Relaxed structures: Pm-3m TmMg(100) on P21/m MoTe2(001)

10 cells of TmMg(100) on 6 of MoTe2(001), with [001] along [1-10]; the film is strained by −0.4% and −4.5% in the plane and +3.5% along its normal. The learned potential PET-MAD placed the film on the substrate, for up to three pairs of terminations. DFT then relaxed up to 6 Å on each side of the interface, with the rest of the substrate held and the rest of the film rigid, and the same atoms of each slab alone.

The interface (40 Mg, 24 Mo, 48 Te and 40 Tm atoms), relaxed in r2SCAN+rVV10:
152
Lattice="3.4973 6.3308 0 -17.4863 6.3308 0 0 0 40.32" pbc="T T F"
Te -13.11 5.041 6.501
Te -9.613 5.041 6.501
Te -6.115 5.041 6.501
Te -2.618 5.041 6.501
Te 0.879 5.041 6.501
Te -13.11 11.372 6.501
Te -4.369 1.897 7.071
Te -0.872 1.897 7.071
Te -14.861 8.228 7.071
Te -11.364 8.228 7.071
Te -7.867 8.228 7.071
Te -4.369 8.228 7.071
Mo -11.363 4.376 8.451
Mo -7.865 4.376 8.451
Mo -4.368 4.376 8.451
Mo -0.871 4.376 8.451
Mo -14.86 10.707 8.451
Mo -11.363 10.707 8.451
Mo -16.613 6.663 8.651
Mo -13.115 6.663 8.651
Mo -9.618 6.663 8.651
Mo -6.121 6.663 8.651
Mo -2.623 6.663 8.651
Mo 0.874 6.663 8.651
Te -6.119 2.803 10
Te -2.622 2.803 10
Te 0.876 2.803 10
Te -13.114 9.134 10
Te -9.616 9.134 10
Te -6.119 9.134 10
Te -14.863 5.999 10.601
Te -11.366 5.999 10.601
Te -7.869 5.999 10.601
Te -4.372 5.999 10.601
Te -0.874 5.999 10.601
Te 2.623 5.999 10.601
Te -14.799 9.761 13.434
Te -11.214 9.752 13.6
Te -4.485 3.407 13.657
Te -0.854 3.601 13.703
Te -7.849 9.617 13.799
Te -16.554 6.616 13.947
Te -7.886 3.505 13.978
Te -2.724 6.546 14.147
Te -13.02 6.659 14.228
Te 0.965 6.742 14.168
Te -9.603 6.486 14.285
Te -6.104 6.646 14.523
Mo -13.082 10.463 15.372
Mo 1.143 4.225 15.478
Mo -0.525 1.825 15.625
Mo -2.806 4.056 15.625
Mo -14.999 8.165 15.575
Mo -4.56 1.679 15.693
Mo -9.584 10.494 15.659
Mo -9.814 4.052 15.837
Mo -5.967 4.1 15.794
Mo -11.146 8.171 15.764
Mo -4.099 8.065 15.938
Mo -8.103 8.022 15.952
Te -0.858 5.503 16.967
Te -14.927 5.793 16.998
Te 2.858 5.705 17.064
Te -11.395 5.766 17.241
Te -2.506 2.073 17.385
Te -7.944 5.517 17.439
Te -4.222 5.591 17.387
Te -13.177 8.865 17.457
Te 0.95 2.744 17.687
Te -6.115 8.527 17.753
Te -5.85 2.432 17.921
Te -9.703 9.032 17.941
Tm -2.336 4.072 19.425
Tm -10.023 4.402 19.566
Tm -0.446 6.851 19.613
Tm -13.439 5.314 19.65
Tm -16.5 6.966 19.651
Tm -5.849 4.774 19.778
Tm -8.144 7.285 19.807
Tm -4.133 7.668 19.829
Tm -14.775 10.424 19.811
Tm -11.732 8.464 20.021
Mg -1.516 0.588 21.638
Mg 0.095 3.66 21.609
Mg -14.22 7.91 21.729
Mg -4.72 2.583 21.78
Mg -12.312 11.167 21.767
Mg -7.955 4.27 21.901
Mg -2.982 5.691 21.868
Mg -11.005 6.162 21.881
Mg -9.157 9.473 21.861
Mg -6.132 7.554 22.037
Tm -14.859 10.616 23.62
Tm -2.253 3.043 23.705
Tm -0.466 6.225 23.653
Tm -16.625 7.475 23.696
Tm -11.709 8.741 23.733
Tm -5.402 5.011 23.758
Tm -13.452 5.598 23.791
Tm -8.613 6.845 23.764
Tm -3.593 8.191 23.768
Tm -6.831 10.009 23.85
Mg -4.708 2.431 25.643
Mg 0.188 3.697 25.643
Mg -7.855 4.33 25.643
Mg -2.959 5.596 25.643
Mg -11.003 6.229 25.643
Mg 1.937 6.862 25.643
Mg -6.107 7.495 25.643
Mg -14.15 8.129 25.643
Mg -9.254 9.395 25.643
Mg -12.402 11.294 25.643
Tm -2.26 3.064 27.577
Tm -5.407 4.963 27.577
Tm -13.451 5.596 27.577
Tm -0.511 6.229 27.577
Tm -8.555 6.862 27.577
Tm -16.598 7.495 27.577
Tm -3.659 8.129 27.577
Tm -11.702 8.762 27.577
Tm -6.806 10.028 27.577
Tm -14.85 10.661 27.577
Mg -4.706 2.43 29.564
Mg 0.19 3.696 29.564
Mg -7.854 4.329 29.564
Mg -2.957 5.595 29.564
Mg -11.001 6.228 29.564
Mg 1.939 6.861 29.564
Mg -6.105 7.495 29.564
Mg -14.149 8.128 29.564
Mg -9.252 9.394 29.564
Mg -12.4 11.293 29.564
Tm -2.259 3.063 31.582
Tm -5.406 4.962 31.582
Tm -13.45 5.595 31.582
Tm -0.51 6.228 31.582
Tm -8.554 6.861 31.582
Tm -16.598 7.494 31.582
Tm -3.658 8.127 31.582
Tm -11.702 8.76 31.582
Tm -6.805 10.026 31.582
Tm -14.849 10.659 31.582
Mg -4.706 2.429 33.647
Mg 0.19 3.696 33.647
Mg -7.854 4.329 33.647
Mg -2.957 5.595 33.647
Mg -11.001 6.228 33.647
Mg 1.939 6.861 33.647
Mg -6.105 7.494 33.647
Mg -14.149 8.127 33.647
Mg -9.252 9.393 33.647
Mg -12.4 11.293 33.647

The strained slab of Pm-3m TmMg(100) alone (40 Mg and 40 Tm atoms), relaxed in r2SCAN+rVV10:
80
Lattice="3.4973 6.3308 0 -17.4863 6.3308 0 0 0 28" pbc="T T F"
Tm -2.224 3.096 7.261
Tm -10.268 3.73 7.261
Tm -5.372 4.996 7.261
Tm -13.415 5.629 7.261
Tm -0.476 6.262 7.261
Tm -8.519 6.895 7.261
Tm -16.563 7.528 7.261
Tm -3.623 8.161 7.261
Tm -11.667 8.794 7.261
Tm -14.814 10.693 7.261
Mg -1.525 0.564 9.124
Mg -4.672 2.463 9.124
Mg 0.224 3.73 9.124
Mg -7.82 4.363 9.124
Mg -2.924 5.629 9.124
Mg -10.967 6.262 9.124
Mg -6.071 7.528 9.124
Mg -14.115 8.161 9.124
Mg -9.219 9.427 9.124
Mg -12.366 11.326 9.124
Tm -2.224 3.097 11.041
Tm -10.268 3.73 11.041
Tm -5.372 4.996 11.041
Tm -13.416 5.629 11.041
Tm -0.476 6.262 11.041
Tm -8.519 6.895 11.041
Tm -16.563 7.528 11.041
Tm -3.623 8.161 11.041
Tm -11.667 8.794 11.041
Tm -14.815 10.694 11.041
Mg -1.525 0.564 12.979
Mg -4.673 2.464 12.979
Mg 0.224 3.73 12.979
Mg -7.82 4.363 12.979
Mg -2.924 5.629 12.979
Mg -10.968 6.262 12.979
Mg -6.071 7.528 12.979
Mg -14.115 8.161 12.979
Mg -9.219 9.428 12.979
Mg -12.367 11.327 12.979
Tm -2.224 3.097 14.912
Tm -10.268 3.73 14.912
Tm -5.372 4.996 14.912
Tm -13.416 5.629 14.912
Tm -0.476 6.262 14.912
Tm -8.52 6.895 14.912
Tm -16.563 7.528 14.912
Tm -3.623 8.161 14.912
Tm -11.667 8.794 14.912
Tm -14.815 10.694 14.912
Mg -1.523 0.563 16.9
Mg -4.671 2.463 16.9
Mg 0.225 3.729 16.9
Mg -7.818 4.362 16.9
Mg -2.922 5.628 16.9
Mg -10.966 6.261 16.9
Mg -6.07 7.527 16.9
Mg -14.113 8.16 16.9
Mg -9.217 9.426 16.9
Mg -12.365 11.326 16.9
Tm -2.224 3.095 18.918
Tm -10.267 3.728 18.918
Tm -5.371 4.995 18.918
Tm -13.415 5.628 18.918
Tm -0.475 6.261 18.918
Tm -8.519 6.894 18.918
Tm -16.562 7.527 18.918
Tm -3.623 8.16 18.918
Tm -11.666 8.793 18.918
Tm -14.814 10.692 18.918
Mg -1.523 0.563 20.982
Mg -4.671 2.462 20.982
Mg 0.225 3.728 20.982
Mg -7.818 4.362 20.982
Mg -2.922 5.628 20.982
Mg -10.966 6.261 20.982
Mg -6.07 7.527 20.982
Mg -14.113 8.16 20.982
Mg -9.217 9.426 20.982
Mg -12.365 11.325 20.982

The interface (40 Mg, 24 Mo, 48 Te and 40 Tm atoms), relaxed in r2SCAN+rVV10:
152
Lattice="3.4973 6.3308 0 -17.4863 6.3308 0 0 0 40.32" pbc="T T F"
Te -7.869 3.628 6.504
Te -4.371 3.628 6.504
Te -0.874 3.628 6.504
Te -14.863 9.959 6.504
Te -11.366 9.959 6.504
Te -7.869 9.959 6.504
Te -16.612 6.771 7.077
Te -13.115 6.771 7.077
Te -9.618 6.771 7.077
Te -6.12 6.771 7.077
Te -2.623 6.771 7.077
Te 0.874 6.771 7.077
Mo -9.616 4.297 8.453
Mo -6.119 4.297 8.453
Mo -2.622 4.297 8.453
Mo 0.876 4.297 8.453
Mo -13.114 10.628 8.453
Mo -9.616 10.628 8.453
Mo -4.374 2.01 8.656
Mo -0.877 2.01 8.656
Mo -14.866 8.34 8.656
Mo -11.368 8.34 8.656
Mo -7.871 8.34 8.656
Mo -4.374 8.34 8.656
Te -14.87 5.863 10.003
Te -11.373 5.863 10.003
Te -7.876 5.863 10.003
Te -4.378 5.863 10.003
Te -0.881 5.863 10.003
Te 2.616 5.863 10.003
Te -6.12 2.672 10.606
Te -2.623 2.672 10.606
Te 0.874 2.672 10.606
Te -13.115 9.003 10.606
Te -9.617 9.003 10.606
Te -6.12 9.003 10.606
Te -9.561 6.412 13.364
Te -13.264 6.427 13.625
Te -6.071 6.347 13.659
Te -16.673 6.628 13.707
Te -2.614 6.481 13.758
Te -7.845 9.663 13.859
Te 0.805 6.336 13.992
Te -7.864 3.222 14.197
Te -11.541 9.605 14.161
Te -14.896 9.745 14.209
Te -4.353 3.337 14.256
Te -0.966 3.214 14.481
Mo -11.252 5.812 15.33
Mo -9.509 8.133 15.432
Mo -7.988 5.752 15.472
Mo -15.013 5.755 15.611
Mo -6.383 8.135 15.591
Mo -4.336 5.806 15.713
Mo -13.41 8.059 15.737
Mo -1.125 5.733 15.826
Mo 2.875 5.811 15.764
Mo -2.525 8.197 15.818
Mo -2.94 1.775 15.947
Mo -16.381 8.195 15.884
Te -9.553 10.539 16.783
Te -9.785 4.256 16.981
Te 0.94 4.343 17.218
Te -6.224 4.364 17.236
Te -11.316 7.503 17.349
Te -13.161 10.437 17.32
Te -2.786 4.216 17.43
Te -8.081 7.442 17.531
Te -0.847 1.33 17.644
Te -4.572 7.708 17.586
Te -1.096 7.365 17.969
Te -14.617 6.988 18.125
Tm -4.505 5.587 19.542
Tm -8.72 5.39 19.635
Tm -10.442 10.464 19.632
Tm -6.368 2.746 19.732
Tm -0.858 4.958 19.721
Tm -6.723 8.678 19.742
Tm -15.425 9.361 19.697
Tm -13.659 12.296 19.693
Tm -2.659 2.044 19.853
Tm -12.145 7.248 20.125
Mg -9.482 7.965 21.646
Mg -11.33 4.66 21.676
Mg -12.878 9.908 21.72
Mg -0.214 2.267 21.783
Mg 1.479 5.52 21.753
Mg -6.577 6.066 21.824
Mg -14.72 6.7 21.795
Mg -3.348 4.15 21.94
Mg -1.627 7.187 21.875
Mg -4.851 9.331 21.984
Tm -10.366 10.496 23.623
Tm -5.817 3.535 23.714
Tm -4.092 6.725 23.725
Tm -12.115 7.325 23.654
Tm -15.254 9.249 23.706
Tm -13.551 12.407 23.742
Tm -2.691 1.583 23.762
Tm -0.912 4.738 23.779
Tm -9.044 5.476 23.772
Tm -7.267 8.584 23.816
Mg -0.243 2.261 25.641
Mg -3.391 4.16 25.641
Mg -11.435 4.794 25.641
Mg 1.505 5.427 25.641
Mg -6.539 6.06 25.641
Mg -14.582 6.693 25.641
Mg -1.642 7.326 25.641
Mg -9.686 7.959 25.641
Mg -4.79 9.225 25.641
Mg -12.834 9.858 25.641
Tm -2.692 1.628 27.574
Tm -5.839 3.527 27.574
Tm -0.943 4.794 27.574
Tm -8.987 5.427 27.574
Tm -4.09 6.693 27.574
Tm -12.134 7.326 27.574
Tm -7.238 8.592 27.574
Tm -15.282 9.225 27.574
Tm -10.386 10.491 27.574
Tm -13.533 12.39 27.574
Mg -0.242 2.26 29.562
Mg -3.389 4.159 29.562
Mg -11.433 4.793 29.562
Mg 1.507 5.426 29.562
Mg -6.537 6.059 29.562
Mg -14.581 6.692 29.562
Mg -1.641 7.325 29.562
Mg -9.684 7.958 29.562
Mg -4.788 9.224 29.562
Mg -12.832 9.857 29.562
Tm -2.691 1.627 31.58
Tm -5.838 3.526 31.58
Tm -0.942 4.792 31.58
Tm -8.986 5.425 31.58
Tm -4.09 6.691 31.58
Tm -12.133 7.324 31.58
Tm -7.237 8.591 31.58
Tm -15.281 9.224 31.58
Tm -10.385 10.49 31.58
Tm -13.532 12.389 31.58
Mg -0.242 2.26 33.644
Mg -3.389 4.159 33.644
Mg -11.433 4.792 33.644
Mg 1.507 5.425 33.644
Mg -6.537 6.058 33.644
Mg -14.581 6.691 33.644
Mg -1.641 7.324 33.644
Mg -9.684 7.957 33.644
Mg -4.788 9.224 33.644
Mg -12.832 9.857 33.644

The interface (40 Mg, 24 Mo, 48 Te and 40 Tm atoms), relaxed in r2SCAN+rVV10:
152
Lattice="3.4973 6.3308 0 -17.4863 6.3308 0 0 0 40.32" pbc="T T F"
Te -13.11 5.041 6.512
Te -9.613 5.041 6.512
Te -6.115 5.041 6.512
Te -2.618 5.041 6.512
Te 0.879 5.041 6.512
Te -13.11 11.372 6.512
Te -4.369 1.897 7.082
Te -0.872 1.897 7.082
Te -14.861 8.228 7.082
Te -11.364 8.228 7.082
Te -7.867 8.228 7.082
Te -4.369 8.228 7.082
Mo -11.363 4.376 8.462
Mo -7.865 4.376 8.462
Mo -4.368 4.376 8.462
Mo -0.871 4.376 8.462
Mo -14.86 10.707 8.462
Mo -11.363 10.707 8.462
Mo -16.613 6.663 8.662
Mo -13.115 6.663 8.662
Mo -9.618 6.663 8.662
Mo -6.121 6.663 8.662
Mo -2.623 6.663 8.662
Mo 0.874 6.663 8.662
Te -6.119 2.803 10.011
Te -2.622 2.803 10.011
Te 0.876 2.803 10.011
Te -13.114 9.134 10.011
Te -9.616 9.134 10.011
Te -6.119 9.134 10.011
Te -14.863 5.999 10.611
Te -11.366 5.999 10.611
Te -7.869 5.999 10.611
Te -4.372 5.999 10.611
Te -0.874 5.999 10.611
Te 2.623 5.999 10.611
Te -7.796 9.727 13.636
Te -14.854 9.799 13.609
Te -11.407 9.754 13.552
Te -7.86 3.344 13.721
Te -0.956 3.466 13.702
Te -4.326 3.416 13.835
Te -13.123 6.541 14.024
Te -6.072 6.498 14.212
Te -9.571 6.616 14.239
Te 0.824 6.608 14.196
Te -16.624 6.694 14.234
Te -2.599 6.649 14.457
Mo -9.655 10.387 15.473
Mo -9.6 4.1 15.645
Mo 0.875 4.086 15.55
Mo -13.095 10.479 15.564
Mo -6.171 4.02 15.682
Mo -14.613 8.115 15.683
Mo -11.551 8.088 15.659
Mo -1.052 1.793 15.803
Mo -2.564 4.122 15.792
Mo -7.646 8.098 15.762
Mo -4.56 8.09 15.897
Mo -4.156 1.794 15.963
Te -14.765 5.652 17.049
Te -11.411 5.668 17.021
Te -7.843 5.667 17.136
Te 2.636 5.663 17.068
Te -0.742 5.634 17.223
Te -4.449 5.641 17.256
Te 0.972 2.318 17.495
Te -9.65 8.667 17.451
Te -6.182 2.382 17.785
Te -13.035 8.848 17.765
Te -2.452 2.473 18.042
Te -6.225 8.899 17.961
Mg -7.765 4.091 19.67
Mg -2.714 4.945 19.674
Mg -0.897 7.433 19.677
Mg -5.931 6.579 19.784
Mg -12.125 10.799 19.831
Mg -10.967 5.491 19.892
Mg 2.203 5.929 19.919
Mg -14.021 7.108 19.903
Mg 0.466 3 20.124
Mg -9.14 8.743 20.155
Tm -2.159 2.268 21.763
Tm -6.515 9.295 21.786
Tm -5.254 4.232 21.914
Tm -3.377 7.333 21.913
Tm -0.329 5.441 22.047
Tm -8.358 6.103 22.027
Tm -13.293 4.887 22.115
Tm -16.4 6.707 22.097
Tm -11.567 7.995 22.09
Tm -14.609 9.925 22.102
Mg -4.498 1.72 23.905
Mg 0.32 2.908 23.91
Mg -7.664 3.523 23.9
Mg -2.797 4.777 23.898
Mg -10.79 5.429 23.932
Mg 2.107 6.16 23.935
Mg -5.881 6.786 23.89
Mg -9.009 8.65 23.901
Mg -13.966 7.402 24.008
Mg -12.212 10.512 24.012
Tm -2.068 2.306 25.822
Tm -5.216 4.205 25.822
Tm -13.259 4.838 25.822
Tm -0.32 5.471 25.822
Tm -8.363 6.104 25.822
Tm -16.407 6.737 25.822
Tm -3.467 7.37 25.822
Tm -11.511 8.004 25.822
Tm -6.615 9.27 25.822
Tm -14.658 9.903 25.822
Mg -4.516 1.673 27.755
Mg 0.38 2.939 27.755
Mg -7.664 3.572 27.755
Mg -2.768 4.838 27.755
Mg -10.811 5.471 27.755
Mg 2.129 6.104 27.755
Mg -5.915 6.737 27.755
Mg -13.959 7.37 27.755
Mg -9.063 8.637 27.755
Mg -12.21 10.536 27.755
Tm -2.072 2.306 29.758
Tm -5.219 4.205 29.758
Tm -13.263 4.838 29.758
Tm -0.323 5.471 29.758
Tm -8.367 6.104 29.758
Tm -16.41 6.737 29.758
Tm -3.47 7.37 29.758
Tm -11.514 8.004 29.758
Tm -6.618 9.27 29.758
Tm -14.662 9.903 29.758
Mg -4.515 1.674 31.76
Mg 0.381 2.94 31.76
Mg -7.663 3.573 31.76
Mg -2.767 4.84 31.76
Mg -10.811 5.473 31.76
Mg 2.129 6.106 31.76
Mg -5.914 6.739 31.76
Mg -13.958 7.372 31.76
Mg -9.062 8.638 31.76
Mg -12.209 10.537 31.76
Tm -2.067 2.305 33.713
Tm -5.215 4.204 33.713
Tm -13.258 4.838 33.713
Tm -0.319 5.471 33.713
Tm -8.362 6.104 33.713
Tm -16.406 6.737 33.713
Tm -3.466 7.37 33.713
Tm -11.51 8.003 33.713
Tm -6.614 9.269 33.713
Tm -14.657 9.902 33.713

The strained slab of Pm-3m TmMg(100) alone (40 Mg and 40 Tm atoms), relaxed in r2SCAN+rVV10:
80
Lattice="3.4973 6.3308 0 -17.4863 6.3308 0 0 0 28" pbc="T T F"
Mg -4.527 1.734 7.153
Mg 0.368 3 7.154
Mg -7.676 3.634 7.154
Mg -2.779 4.899 7.154
Mg -10.821 5.531 7.153
Mg 2.117 6.166 7.154
Mg -5.928 6.799 7.154
Mg -13.971 7.432 7.153
Mg -9.073 8.697 7.154
Mg -12.222 10.597 7.153
Tm -2.08 2.367 9.207
Tm -5.227 4.266 9.206
Tm -13.271 4.899 9.206
Tm -0.331 5.532 9.207
Tm -8.375 6.165 9.207
Tm -16.418 6.798 9.206
Tm -3.478 7.432 9.206
Tm -11.522 8.065 9.206
Tm -6.626 9.331 9.207
Tm -14.67 9.964 9.206
Mg -4.528 1.734 11.159
Mg 0.369 3 11.159
Mg -7.675 3.633 11.159
Mg -2.78 4.9 11.159
Mg -10.823 5.533 11.159
Mg 2.117 6.166 11.159
Mg -5.926 6.799 11.159
Mg -13.97 7.432 11.159
Mg -9.075 8.698 11.159
Mg -12.222 10.597 11.159
Tm -2.08 2.367 13.095
Tm -5.228 4.266 13.095
Tm -13.271 4.9 13.095
Tm -0.331 5.533 13.095
Tm -8.375 6.166 13.095
Tm -16.419 6.799 13.095
Tm -3.479 7.432 13.095
Tm -11.523 8.065 13.095
Tm -6.626 9.331 13.095
Tm -14.67 9.964 13.095
Mg -4.528 1.734 15.029
Mg 0.368 3 15.029
Mg -7.676 3.634 15.029
Mg -2.779 4.9 15.029
Mg -10.823 5.533 15.029
Mg 2.117 6.166 15.029
Mg -5.927 6.799 15.029
Mg -13.971 7.432 15.029
Mg -9.074 8.698 15.029
Mg -12.222 10.597 15.029
Tm -2.083 2.367 17.032
Tm -5.231 4.266 17.032
Tm -13.275 4.9 17.032
Tm -0.335 5.533 17.032
Tm -8.378 6.166 17.032
Tm -16.422 6.799 17.032
Tm -3.482 7.432 17.032
Tm -11.526 8.065 17.032
Tm -6.63 9.331 17.032
Tm -14.673 9.964 17.032
Mg -4.527 1.736 19.033
Mg 0.369 3.002 19.033
Mg -7.675 3.635 19.033
Mg -2.779 4.901 19.033
Mg -10.822 5.534 19.033
Mg 2.118 6.167 19.033
Mg -5.926 6.8 19.033
Mg -13.97 7.433 19.033
Mg -9.074 8.7 19.033
Mg -12.221 10.599 19.033
Tm -2.079 2.367 20.986
Tm -5.227 4.266 20.986
Tm -13.27 4.899 20.986
Tm -0.33 5.532 20.986
Tm -8.374 6.165 20.986
Tm -16.418 6.798 20.986
Tm -3.478 7.431 20.986
Tm -11.522 8.064 20.986
Tm -6.625 9.331 20.986
Tm -14.669 9.964 20.986
